Relaxed point defects in BaLi2O20Ti6Mg6 (R-3)

Each is one defect in a periodic cell, named by the atoms that it adds and removes. Nearby atoms may have rearranged, and its site needn't be the most stable one. Unless it was free, the lattice is the bulk crystal's, which may come from another functional.

One O vacancy (Ba4Li8Mg24O79Ti24), relaxed in r2SCAN+U:
139
Lattice="-7.8177 -4.5136 7.1708 0 9.0272 7.1708 -15.6355 9.0272 7.1708" pbc="T T T"
O -3.903 2.255 2.134
O -1.686 0.401 2.277
Mg -3.303 0.486 4.028
Mg -5.736 2.621 3.994
Mg -2.674 3.66 4.02
O -5.588 -1.584 4.737
O -7.534 2.702 4.736
O -9.53 5.18 4.736
O -1.701 5.181 4.74
O -6.386 5.669 4.735
O -5.079 0.955 4.846
O -4.456 3.929 4.831
Li -7.817 4.517 5.478
Ti -6.007 -0.303 5.946
Ti -8.461 1.723 5.938
Ti -5.075 5.356 5.938
Ti -9.913 6.473 5.939
Ti -2.091 6.468 5.954
O -7.119 -1.574 7.115
O -9.533 0.191 7.112
O -6.807 1.386 7.123
O -11.032 5.208 7.123
O -3.211 5.194 7.112
O -13.44 6.958 7.116
O -5.61 6.956 7.123
O -10.706 8.166 7.112
O -2.89 8.167 7.115
Ba -11.699 2.303 7.163
Ba -3.958 2.262 7.164
O -8.828 3.129 7.192
O -6.108 4.335 7.193
O -8.513 6.088 7.193
Ba -7.791 8.987 7.163
Ti -10.585 -0.815 8.357
Ti -7.181 2.798 8.364
Ti -9.623 4.827 8.365
Ti -14.485 5.934 8.362
Ti -6.645 5.927 8.365
Ti -11.049 9.581 8.358
Ti -3.254 9.584 8.362
Li -7.825 0.015 8.784
Li -11.711 6.776 8.783
Li -3.912 6.76 8.784
O -15.632 4.523 9.306
O -7.816 4.517 9.283
O -11.732 11.286 9.305
O -15.134 7.371 9.447
O -14.446 10.294 9.448
O -11.209 0.613 9.463
O -5.629 2.625 9.479
O -13.439 2.65 9.484
O -10.548 3.569 9.48
O -7.271 7.357 9.48
O -9.501 9.407 9.463
O -6.622 10.321 9.485
O -9.266 -1.093 9.573
O -8.095 1.816 9.573
O -5.337 5.627 9.573
O -13.167 5.673 9.582
O -10.017 6.109 9.574
O -11.95 8.578 9.573
O -4.139 8.573 9.583
Mg -16.94 7.618 10.211
Mg -13.758 8.606 10.211
Mg -16.205 10.868 10.213
Mg -12.995 0.863 10.275
Mg -9.896 1.883 10.297
Mg -12.321 4.068 10.283
Mg -9.057 7.635 10.298
Mg -5.952 8.643 10.283
Mg -8.392 10.829 10.276
Mg -7.225 2.731 11.192
Mg -15.032 2.754 11.165
Mg -17.463 4.886 11.191
Mg -9.659 4.898 11.192
Mg -14.4 5.927 11.197
Mg -6.564 5.923 11.192
Mg -11.13 9.519 11.191
Mg -13.563 11.651 11.197
Mg -10.499 12.691 11.164
O -19.267 4.967 11.911
O -11.464 4.984 11.907
O -13.558 7.528 11.89
O -10.298 7.916 11.911
O -17.973 7.984 11.891
O -15.37 11.58 11.892
O -14.215 14.665 11.907
O -16.805 3.209 12.001
O -8.994 3.218 12.009
O -13.917 4.156 12.015
O -16.162 6.156 12.033
O -8.353 6.187 12.009
O -12.879 10.011 12.034
O -17.859 10.925 12.033
O -10.006 10.928 12.001
O -12.27 12.954 12.016
O -11.72 2.265 12.206
O -7.814 9.024 12.206
Li -19.487 6.798 12.642
Li -11.773 6.812 12.64
Li -15.642 13.483 12.644
Ti -20.187 3.986 13.125
Ti -12.364 3.982 13.117
Ti -8.988 7.61 13.125
Ti -12.897 14.387 13.116
Ti -16.722 7.565 13.167
Ti -13.821 8.821 13.167
Ti -16.359 10.705 13.168
Ba -7.816 4.517 14.305
O -14.971 7.442 14.289
O -17.341 9.251 14.29
O -14.59 10.399 14.291
O -20.547 5.384 14.374
O -12.735 5.387 14.371
O -17.858 6.602 14.388
O -10.019 6.6 14.374
O -20.238 8.341 14.371
O -12.419 8.319 14.388
O -16.625 12.172 14.388
O -13.93 13.363 14.371
O -16.336 15.108 14.374
Ti -21.345 7.06 15.533
Ti -13.542 7.074 15.515
Ti -18.374 8.197 15.514
Ti -14.986 11.821 15.515
Ti -17.45 13.812 15.529
Li -15.634 9.031 15.995
O -18.375 12.558 16.633
O -17.065 7.903 16.733
O -13.942 8.355 16.733
O -19.023 9.608 16.655
O -15.895 10.834 16.733
O -17.868 15.094 16.743
O -21.778 8.333 16.753
Mg -17.699 10.887 17.447
Mg -20.811 9.867 17.453
Mg -20.132 13.059 17.469
O -21.737 13.174 19.18
O -19.55 11.289 19.377
